Relaxed structures: P-421m BaTe3(001) on I4mm Pb2ZrTiO6(110) [perovskite (100)]

1 cell of BaTe3(001) on 2 of Pb2ZrTiO6(110), with [100] along [1-10]; the film is strained by +4.0% and +0.8% in the plane and −1.3% along its normal. The learned potential PET-MAD placed the film on the substrate, for up to three pairs of terminations. DFT then relaxed up to 6 Å on each side of the interface, with the rest of the substrate held and the rest of the film rigid, and the same atoms of each slab alone.

The interface (10 Ba, 60 O, 20 Pb, 30 Te, 10 Ti and 10 Zr atoms), relaxed in r2SCAN+rVV10:
140
Lattice="5.5953 5.7694 0 -5.9489 5.7694 0 0 0 56" pbc="T T F"
Pb 1.295 1.424 6.745
O -0.97 1.56 6.716
Pb 1.118 7.194 6.745
O -1.147 7.33 6.716
O 1.714 3.699 6.846
Pb -1.673 3.858 6.815
O 1.538 9.468 6.846
Pb -1.85 9.628 6.815
O -0.028 5.157 8.607
O -2.957 5.531 8.634
O 2.815 5.531 8.634
O -0.205 10.926 8.607
Ti 1.473 4.09 8.667
Zr -1.453 6.898 8.71
Zr 4.319 6.898 8.71
Ti 1.296 9.859 8.667
O 0.628 2.261 8.811
O -2.338 2.858 8.766
O 0.451 8.031 8.811
O -2.515 8.627 8.766
O -4.027 3.916 10.678
O 1.745 3.916 10.678
O -1.053 1.112 10.799
Pb -1.587 4.093 10.771
O -1.23 6.881 10.799
Pb -4.517 7.1 10.824
Pb 1.255 7.1 10.824
Pb -1.764 9.862 10.771
Ti -1.277 1.239 12.757
O 0.276 2.449 12.757
O -2.594 2.515 12.757
Zr -4.265 4.136 12.757
Zr 1.508 4.136 12.757
O -2.616 5.418 12.757
O 3.156 5.418 12.757
O -5.667 5.496 12.757
O 0.105 5.496 12.757
Ti -1.454 7.008 12.757
O 0.1 8.218 12.757
O -2.77 8.285 12.757
O -1.081 1.049 14.707
O -1.258 6.818 14.707
O -4.056 3.934 14.825
O 1.716 3.933 14.825
Pb -1.526 4.279 14.766
Pb -4.501 7.164 14.766
Pb 1.271 7.164 14.766
Pb -1.703 10.049 14.766
Zr -1.29 1.251 16.775
O 0.358 2.534 16.775
O -2.692 2.611 16.775
Ti -4.252 4.124 16.775
Ti 1.52 4.124 16.775
O -2.698 5.334 16.775
O 3.074 5.334 16.775
O -5.568 5.4 16.775
O 0.204 5.4 16.775
Zr -1.467 7.021 16.775
O 0.182 8.303 16.775
O -2.869 8.38 16.775
O -4.056 3.934 18.726
O 1.716 3.933 18.726
O -1.081 1.049 18.843
Pb -1.526 4.279 18.785
O -1.258 6.818 18.843
Pb -4.501 7.164 18.785
Pb 1.271 7.164 18.785
Pb -1.703 10.049 18.785
O 0.289 2.455 20.723
O -2.629 5.407 20.715
O 3.137 5.478 20.75
O -2.552 2.57 20.758
Zr 1.568 4.147 20.779
O 0.055 5.418 20.838
Ti -1.46 7.028 20.785
Ti 4.29 7.008 20.782
O -2.816 8.248 20.77
O 0.044 8.225 20.762
Zr 1.316 9.839 20.774
O -5.603 5.537 20.867
Pb -1.354 4.257 22.557
Pb -4.506 6.976 22.585
O -1.052 1.288 22.787
O -3.918 4.139 22.849
O -1.483 6.749 22.791
O 1.472 3.853 22.871
Pb 1.418 6.986 23.315
Pb -1.545 9.869 23.289
Ti -4.161 4.165 24.634
O 0.052 8.417 24.63
O -0.018 11.152 24.647
Ti 1.457 4.023 24.664
O 2.982 5.423 24.702
Zr -1.23 1.298 24.769
O 0.222 5.478 24.782
Zr -1.555 6.934 24.774
O -2.868 8.457 24.817
O 2.794 8.325 24.856
O 0.269 2.673 25.15
O -2.846 5.389 25.157
Te 4.871 6.43 27.839
Te -0.864 7.325 27.851
Te -1.105 9.761 29.22
Ba -3.8 6.946 29.663
Ba 2.001 6.959 29.738
Te -0.934 4.054 30.407
Te 1.427 4.046 31.882
Te -3.264 4.06 31.919
Te 4.81 6.348 32.025
Te -1.002 7.505 32.037
Te -1.078 9.816 33.625
Ba -3.886 6.935 34.159
Ba 1.887 6.934 34.172
Te -0.918 4.047 34.703
Te 1.389 4.036 36.33
Te -3.214 4.064 36.343
Te 4.808 6.341 36.359
Te -1.031 7.516 36.363
Te -1.078 9.816 37.993
Ba -3.886 6.935 38.526
Ba 1.887 6.934 38.54
Te -0.918 4.047 39.071
Te 1.389 4.036 40.698
Te -3.214 4.064 40.711
Te 4.808 6.341 40.727
Te -1.031 7.516 40.731
Te -1.078 9.816 42.361
Ba -3.886 6.935 42.894
Ba 1.887 6.934 42.908
Te -0.918 4.047 43.438
Te -3.273 4.057 45.033
Te 1.444 4.059 45.022
Te 4.79 6.439 45.093
Te -1.016 7.428 45.096
Te -1.061 9.819 46.556
Ba -3.887 6.954 47.305
Ba 1.879 6.954 47.337
Te -0.916 4.065 47.699
Te 1.346 4.035 49.339
Te -3.167 4.105 49.345

The strained slab of P-421m BaTe3(001) alone (10 Ba and 30 Te atoms), relaxed in r2SCAN+rVV10:
40
Lattice="5.5953 5.7694 0 -5.9489 5.7694 0 0 0 35.84" pbc="T T F"
Te 4.82 6.344 7.107
Te -0.934 7.554 7.102
Te -1.068 9.831 8.698
Ba -3.832 6.929 9.053
Ba 1.939 6.984 9.089
Te -0.969 4.076 9.808
Te 1.417 4.065 11.233
Te -3.279 4.071 11.342
Te 4.788 6.375 11.423
Te -1.016 7.52 11.422
Te -1.086 9.831 13.015
Ba -3.894 6.95 13.549
Ba 1.878 6.95 13.563
Te -0.927 4.063 14.093
Te -3.222 4.08 15.733
Te 1.381 4.052 15.72
Te 4.799 6.356 15.749
Te -1.039 7.531 15.753
Te -1.086 9.831 17.383
Ba 1.878 6.95 17.93
Ba -3.894 6.95 17.916
Te -0.927 4.063 18.46
Te -3.222 4.08 20.101
Te 1.381 4.052 20.088
Te 4.799 6.356 20.117
Te -1.039 7.531 20.121
Te -1.086 9.831 21.751
Ba 1.878 6.95 22.298
Ba -3.894 6.95 22.284
Te -0.927 4.063 22.828
Te -3.282 4.072 24.423
Te 1.435 4.075 24.412
Te 4.782 6.454 24.483
Te -1.024 7.444 24.486
Te -1.069 9.834 25.946
Ba -3.895 6.97 26.695
Ba 1.87 6.969 26.727
Te -0.924 4.081 27.089
Te -3.176 4.121 28.735
Te 1.337 4.05 28.729

The interface (10 Ba, 60 O, 20 Pb, 30 Te, 10 Ti and 10 Zr atoms), relaxed in r2SCAN+rVV10:
140
Lattice="5.5953 5.7694 0 -5.9489 5.7694 0 0 0 56" pbc="T T F"
O 0.216 2.483 6.69
O -2.659 5.479 6.698
O 3.113 5.479 6.698
O 0.039 8.253 6.69
O -2.594 2.519 6.777
Zr -4.258 4.131 6.773
Zr 1.514 4.131 6.773
O 0.097 5.491 6.754
O -2.771 8.288 6.777
O -0.08 11.26 6.754
Ti -1.272 1.241 6.874
Ti -1.449 7.011 6.874
Pb -1.467 4.229 8.541
Pb -1.644 9.998 8.541
Pb -4.43 7.129 8.566
Pb 1.342 7.129 8.566
O -1.112 1.079 8.669
O 1.671 3.965 8.721
O -1.289 6.848 8.669
O 1.494 9.734 8.721
O 0.354 2.541 10.739
Ti 1.515 4.126 10.741
O -2.693 5.32 10.735
O 3.079 5.32 10.735
O -5.551 5.396 10.724
O 0.221 5.396 10.724
Zr -1.466 7.015 10.75
Zr 4.306 7.015 10.75
O 0.177 8.31 10.739
O -2.873 8.36 10.701
O 2.899 8.36 10.701
Ti 1.338 9.896 10.741
O -4.056 3.934 12.666
O 1.716 3.933 12.666
Pb -1.526 4.279 12.725
Pb -4.501 7.164 12.725
Pb 1.271 7.164 12.725
Pb -1.703 10.049 12.725
O -1.081 1.049 12.784
O -1.258 6.818 12.784
Ti -1.277 1.239 14.734
O 0.276 2.449 14.734
O -2.594 2.515 14.734
Zr -4.265 4.136 14.734
Zr 1.508 4.136 14.734
O -2.616 5.418 14.734
O 3.156 5.418 14.734
O -5.667 5.496 14.734
O 0.105 5.496 14.734
Ti -1.454 7.008 14.734
O 0.1 8.218 14.734
O -2.77 8.285 14.734
O -1.081 1.049 16.684
Pb -1.526 4.279 16.743
O -1.258 6.818 16.684
Pb -4.501 7.164 16.743
Pb 1.271 7.164 16.743
Pb -1.703 10.049 16.743
O -4.056 3.934 16.802
O 1.716 3.933 16.802
Zr -1.29 1.251 18.753
O 0.358 2.534 18.753
O -2.692 2.611 18.753
Ti -4.252 4.124 18.753
Ti 1.52 4.124 18.753
O -2.698 5.334 18.753
O 3.074 5.334 18.753
O -5.568 5.4 18.753
O 0.204 5.4 18.753
Zr -1.467 7.021 18.753
O 0.182 8.303 18.753
O -2.869 8.38 18.753
O -4.03 3.976 20.71
O 1.73 3.983 20.715
Pb -1.539 4.232 20.684
Pb -4.551 7.018 20.746
Pb 1.225 7.024 20.733
Pb -1.718 9.983 20.685
O -1.234 6.812 20.82
O 4.519 6.807 20.839
O -2.4 5.201 22.672
O 3.391 5.158 22.695
O -5.349 5.735 22.735
O 0.418 5.741 22.733
Zr 1.494 4.025 22.8
Ti -1.518 6.98 22.812
Ti 4.269 6.965 22.828
O -0.17 8.435 22.84
Zr 1.343 9.797 22.797
O 0.009 2.631 22.863
O 2.757 8.031 22.914
O -3.021 8.067 22.885
O -1.265 6.635 24.627
Pb 4.084 4.273 24.726
O 4.523 6.541 24.666
Pb -4.645 6.748 24.679
Pb 1.122 6.768 24.664
Pb -1.684 4.341 24.798
O -3.956 4.46 24.798
O 1.823 4.46 24.799
Te -1.621 1.748 27.519
Te -1.846 6.135 27.744
Te -1.813 3.844 29.358
Ba 1.122 6.798 29.553
Ba -4.794 6.872 29.611
Te 3.779 3.935 30.318
Te 0.245 9.683 31.706
Te 1.508 3.919 31.904
Te -1.961 6.211 31.974
Te 3.787 7.333 31.997
Te -1.896 3.902 33.563
Ba -4.881 6.79 34.11
Ba 0.891 6.79 34.097
Te -2.09 9.672 34.641
Te 1.563 3.919 36.281
Te -1.96 6.196 36.297
Te 3.746 7.371 36.301
Te 0.217 9.661 36.268
Te -1.896 3.902 37.931
Ba -4.881 6.79 38.478
Ba 0.891 6.79 38.464
Te -2.09 9.672 39.008
Te 1.563 3.919 40.649
Te 0.217 9.661 40.636
Te -1.96 6.196 40.664
Te 3.746 7.371 40.669
Te -1.896 3.902 42.298
Ba -4.881 6.79 42.846
Ba 0.891 6.79 42.832
Te -2.09 9.672 43.376
Te 1.504 3.912 44.971
Te -1.977 6.294 45.031
Te 3.761 7.284 45.034
Te 0.272 9.684 44.96
Te -1.879 3.905 46.494
Ba 0.89 6.809 47.243
Ba -4.889 6.809 47.275
Te -2.088 9.69 47.637
Te 1.609 3.96 49.283
Te 0.174 9.659 49.277
